Relaxed structures: Nb4Ni

In Nb4Ni, every Ni atom was replaced by Co, Cu, Ru or Pt. Each began in the structure of Nb4Ni, and the atoms and the lattice relaxed within its symmetry.

Nb4Ni (Fmmm), relaxed in vdW-DF2 (VASP):
{"group": "Fmmm", "cell": {"a": 3.492, "b": 4.469, "c": 22.724}, "sites": [["Nb", "8i", 0, 0, 0.1956], ["Nb", "8i", 0, 0, 0.4117], ["Ni", "4a", 0, 0, 0]]}

Nb4Ni (Fmmm), relaxed in r2SCAN+rVV10 (our DFT code):
{"group": "Fmmm", "cell": {"a": 3.413, "b": 4.3, "c": 22.249}, "sites": [["Nb", "8i", 0, 0, 0.195], ["Nb", "8i", 0, 0, 0.4132], ["Ni", "4a", 0, 0, 0]]}

Nb4Ni (Fmmm), relaxed in HSE06 (our DFT code):
{"group": "Fmmm", "cell": {"a": 3.413, "b": 4.278, "c": 22.293}, "sites": [["Nb", "8i", 0, 0, 0.1946], ["Nb", "8i", 0, 0, 0.4128], ["Ni", "4a", 0, 0, 0]]}

Nb4Co (Fmmm), relaxed in PBEsol (our DFT code):
{"group": "Fmmm", "cell": {"a": 3.399, "b": 4.336, "c": 21.72}, "sites": [["Co", "4a", 0, 0, 0], ["Nb", "8i", 0, 0, 0.1949], ["Nb", "8i", 0, 0, 0.4149]]}

Nb4Co (Fmmm), relaxed in vdW-DF2 (VASP):
{"group": "Fmmm", "cell": {"a": 3.505, "b": 4.514, "c": 22.273}, "sites": [["Co", "4a", 0, 0, 0], ["Nb", "8i", 0, 0, 0.1951], ["Nb", "8i", 0, 0, 0.4141]]}

Nb4Co (Fmmm), relaxed in r2SCAN+rVV10 (our DFT code):
{"group": "Fmmm", "cell": {"a": 3.437, "b": 4.335, "c": 21.845}, "sites": [["Co", "4a", 0, 0, 0], ["Nb", "8i", 0, 0, 0.1946], ["Nb", "8i", 0, 0, 0.4156]]}

Nb4Co (Fmmm), relaxed in HSE06 (our DFT code):
{"group": "Fmmm", "cell": {"a": 3.462, "b": 4.254, "c": 22.01}, "sites": [["Co", "4a", 0, 0, 0], ["Nb", "8i", 0, 0, 0.1941], ["Nb", "8i", 0, 0, 0.416]]}

Nb4Cu (Fmmm), relaxed in vdW-DF2 (VASP):
{"group": "Fmmm", "cell": {"a": 3.484, "b": 4.467, "c": 23.318}, "sites": [["Cu", "4a", 0, 0, 0], ["Nb", "8i", 0, 0, 0.1971], ["Nb", "8i", 0, 0, 0.407]]}

Nb4Cu (Fmmm), relaxed in r2SCAN+rVV10 (our DFT code):
{"group": "Fmmm", "cell": {"a": 3.415, "b": 4.299, "c": 22.691}, "sites": [["Cu", "4a", 0, 0, 0], ["Nb", "8i", 0, 0, 0.1963], ["Nb", "8i", 0, 0, 0.4091]]}

Nb4Cu (Fmmm), relaxed in HSE06 (our DFT code):
{"group": "Fmmm", "cell": {"a": 3.389, "b": 4.298, "c": 22.947}, "sites": [["Cu", "4a", 0, 0, 0], ["Nb", "8i", 0, 0, 0.1971], ["Nb", "8i", 0, 0, 0.407]]}

Nb4Ru (Fmmm), relaxed in PBEsol (our DFT code):
{"group": "Fmmm", "cell": {"a": 3.242, "b": 4.611, "c": 22.309}, "sites": [["Nb", "8i", 0, 0, 0.1978], ["Nb", "8i", 0, 0, 0.4066], ["Ru", "4a", 0, 0, 0]]}

Nb4Ru (Fmmm), relaxed in vdW-DF2 (VASP):
{"group": "Fmmm", "cell": {"a": 3.362, "b": 4.786, "c": 22.833}, "sites": [["Nb", "8i", 0, 0, 0.198], ["Nb", "8i", 0, 0, 0.4061], ["Ru", "4a", 0, 0, 0]]}

Nb4Ru (Fmmm), relaxed in r2SCAN+rVV10 (our DFT code):
{"group": "Fmmm", "cell": {"a": 3.27, "b": 4.655, "c": 22.292}, "sites": [["Nb", "8i", 0, 0, 0.1978], ["Nb", "8i", 0, 0, 0.4069], ["Ru", "4a", 0, 0, 0]]}

Nb4Ru (Fmmm), relaxed in HSE06 (our DFT code):
{"group": "Fmmm", "cell": {"a": 3.313, "b": 4.66, "c": 21.916}, "sites": [["Nb", "8i", 0, 0, 0.1982], ["Nb", "8i", 0, 0, 0.4074], ["Ru", "4a", 0, 0, 0]]}

Nb4Pt (Fmmm), relaxed in vdW-DF2 (VASP):
{"group": "Fmmm", "cell": {"a": 3.549, "b": 4.55, "c": 23.229}, "sites": [["Nb", "8i", 0, 0, 0.1976], ["Nb", "8i", 0, 0, 0.4044], ["Pt", "4a", 0, 0, 0]]}

Nb4Pt (Fmmm), relaxed in r2SCAN+rVV10 (our DFT code):
{"group": "Fmmm", "cell": {"a": 3.485, "b": 4.346, "c": 22.764}, "sites": [["Nb", "8i", 0, 0, 0.1972], ["Nb", "8i", 0, 0, 0.4065], ["Pt", "4a", 0, 0, 0]]}

Nb4Pt (Fmmm), relaxed in HSE06 (our DFT code):
{"group": "Fmmm", "cell": {"a": 3.496, "b": 4.328, "c": 22.725}, "sites": [["Nb", "8i", 0, 0, 0.1964], ["Nb", "8i", 0, 0, 0.4064], ["Pt", "4a", 0, 0, 0]]}

Nb4Pt (Fmmm), held on the lattice of Nb4Ni, relaxed in r2SCAN (our DFT code):
{"group": "Fmmm", "cell": {"a": 3.421, "b": 4.312, "c": 22.322}, "sites": [["Nb", "8i", 0, 0, 0.1977], ["Nb", "8i", 0, 0, 0.4054], ["Pt", "4a", 0, 0, 0]]}

Nb4Pt (Fmmm), held on the lattice of Nb4Ni, relaxed in PBEsol (our DFT code):
{"group": "Fmmm", "cell": {"a": 3.381, "b": 4.292, "c": 22.143}, "sites": [["Nb", "8i", 0, 0, 0.1979], ["Nb", "8i", 0, 0, 0.4049], ["Pt", "4a", 0, 0, 0]]}

Nb4Pt (Fmmm), held on the lattice of Nb4Ni, relaxed in vdW-DF2 (VASP):
{"group": "Fmmm", "cell": {"a": 3.491, "b": 4.469, "c": 22.726}, "sites": [["Nb", "8i", 0, 0, 0.198], ["Nb", "8i", 0, 0, 0.404], ["Pt", "4a", 0, 0, 0]]}

Nb4Pt (Fmmm), held on the lattice of Nb4Ni, relaxed in r2SCAN+rVV10 (our DFT code):
{"group": "Fmmm", "cell": {"a": 3.413, "b": 4.3, "c": 22.249}, "sites": [["Nb", "8i", 0, 0, 0.1977], ["Nb", "8i", 0, 0, 0.4054], ["Pt", "4a", 0, 0, 0]]}

Nb4Pt (Fmmm), held on the lattice of Nb4Ni, relaxed in HSE06 (our DFT code):
{"group": "Fmmm", "cell": {"a": 3.413, "b": 4.278, "c": 22.293}, "sites": [["Nb", "8i", 0, 0, 0.1973], ["Nb", "8i", 0, 0, 0.4055], ["Pt", "4a", 0, 0, 0]]}
